Relaxed structures from a DFT study of these cases:
- perovskite SrTiO3 with 3 Zr for Ti in 8 formula units; one quasi-random cell, stress-free
- perovskite SrZrO3; stress-free

They can include metastable forms, forms that only their symmetry keeps from distorting, and reference structures, such as a clean host or a free molecule. Many lattices were held, and may come from another functional. Learned potentials proposed many of the starting structures, and made any amorphous part.

A crystal, started in the perovskite structure (24 O, 8 Sr, 5 Ti and 3 Zr atoms), relaxed in PBEsol with the lattice free:
40
Lattice="7.9374 0.0006 0.0076 0.0006 7.9387 -0.0047 0.0076 -0.0047 7.9607" pbc="T T T"
O 3.967 2.406 1.726
O 5.532 7.903 1.659
O 0.064 6.308 1.834
O 1.587 4.009 1.901
Zr 5.918 5.928 1.943
Zr 1.969 1.976 1.955
Zr 5.946 1.964 1.956
O 3.892 5.53 2.005
Ti 1.952 5.96 2.028
O 2.389 7.838 1.963
O 0.007 1.467 2.12
O 6.414 3.942 2.149
O 1.911 5.892 3.921
O 5.765 1.704 4.013
O 2.24 1.988 4.005
Sr 3.901 3.978 4.016
O 6.024 6.113 4.003
Sr 3.904 7.891 4.038
Sr 0.019 4.048 4.06
Sr 7.901 7.894 4.087
O 0.043 2.006 5.697
O 5.887 3.909 5.708
O 3.971 5.976 5.848
Ti 1.885 2.032 5.914
Ti 5.853 2.056 5.939
O 2.039 3.934 5.94
Ti 5.874 6.014 5.946
O 1.935 7.887 5.859
O 0.02 5.86 5.971
Ti 1.91 5.998 5.993
O 4 1.908 6.131
O 6.013 7.861 6.126
O 1.81 1.877 7.83
O 6.239 2.123 7.825
Sr 3.871 4.03 7.813
O 5.9 5.646 7.828
Sr 3.847 7.928 7.816
Sr 7.899 0.032 7.881
Sr 7.93 4.042 7.875
O 2.061 5.955 7.856

A crystal, started in the perovskite structure (24 O, 8 Sr, 5 Ti and 3 Zr atoms), relaxed in r2SCAN+rVV10 with the lattice free:
40
Lattice="7.9434 0.0011 0.0081 0.0011 7.9455 -0.0059 0.0081 -0.0059 7.9892" pbc="T T T"
O 5.51 7.913 1.719
O 3.966 2.423 1.767
O 1.581 4.018 1.911
Zr 5.928 5.935 1.949
O 0.062 6.322 1.858
Zr 1.971 1.976 1.958
Zr 5.95 1.966 1.961
O 3.89 5.538 1.997
Ti 1.958 5.958 2.033
O 2.383 7.847 1.959
O 0.003 1.477 2.111
O 6.414 3.949 2.139
O 1.924 5.905 3.932
O 5.788 1.741 4.033
O 2.205 1.986 4.02
Sr 3.914 3.979 4.029
O 6.012 6.096 4.02
Sr 3.918 7.897 4.045
Sr 0.022 4.034 4.068
Sr 7.922 7.898 4.092
O 0.042 2.005 5.749
O 5.897 3.915 5.762
Ti 1.895 2.024 5.935
O 3.974 5.979 5.88
O 1.937 7.893 5.889
Ti 5.864 2.048 5.958
O 2.039 3.938 5.955
O 0.02 5.868 5.978
Ti 1.922 5.992 6.011
Ti 5.889 6.014 5.961
O 4 1.907 6.129
O 6.017 7.871 6.123
Sr 3.885 4.021 7.837
Sr 3.868 7.921 7.84
Sr 7.923 0.017 7.897
O 1.832 1.896 7.857
O 6.205 2.103 7.856
Sr 7.937 4.031 7.886
O 5.913 5.694 7.856
O 2.044 5.956 7.877

A crystal, started in the perovskite structure (24 O, 8 Sr, 5 Ti and 3 Zr atoms), relaxed in LDA with the lattice free:
40
Lattice="7.8469 0.0066 0.0124 0.0066 7.8496 -0.0087 0.0124 -0.0087 7.9041" pbc="T T T"
O 3.923 2.434 1.732
O 5.426 7.822 1.662
O 0.065 6.27 1.822
Zr 5.881 1.945 1.942
Zr 1.952 1.951 1.939
O 1.54 3.972 1.898
Zr 5.86 5.866 1.929
O 2.392 7.754 1.937
O 3.846 5.448 1.991
Ti 1.939 5.886 1.996
O 0.007 1.42 2.104
O 6.377 3.904 2.138
O 1.892 5.84 3.9
O 5.696 1.695 3.99
O 2.214 1.965 3.979
Sr 3.872 3.924 3.988
Sr 0.036 3.99 4.036
O 5.952 6.052 3.978
Sr 3.874 7.791 4
Sr 7.831 7.8 4.061
O 0.035 1.988 5.66
O 5.818 3.879 5.677
O 3.923 5.919 5.811
O 1.911 7.809 5.827
Ti 1.885 1.985 5.871
Ti 5.807 2.015 5.897
O 2.024 3.9 5.891
O 0.014 5.79 5.925
Ti 1.916 5.907 5.935
Ti 5.838 5.933 5.901
O 3.946 1.884 6.089
O 5.957 7.789 6.081
Sr 3.847 3.976 7.742
Sr 3.82 7.819 7.741
Sr 7.829 0.026 7.817
O 1.79 1.873 7.777
O 6.167 2.102 7.775
Sr 7.856 3.991 7.812
O 5.835 5.593 7.774
O 2.036 5.882 7.806
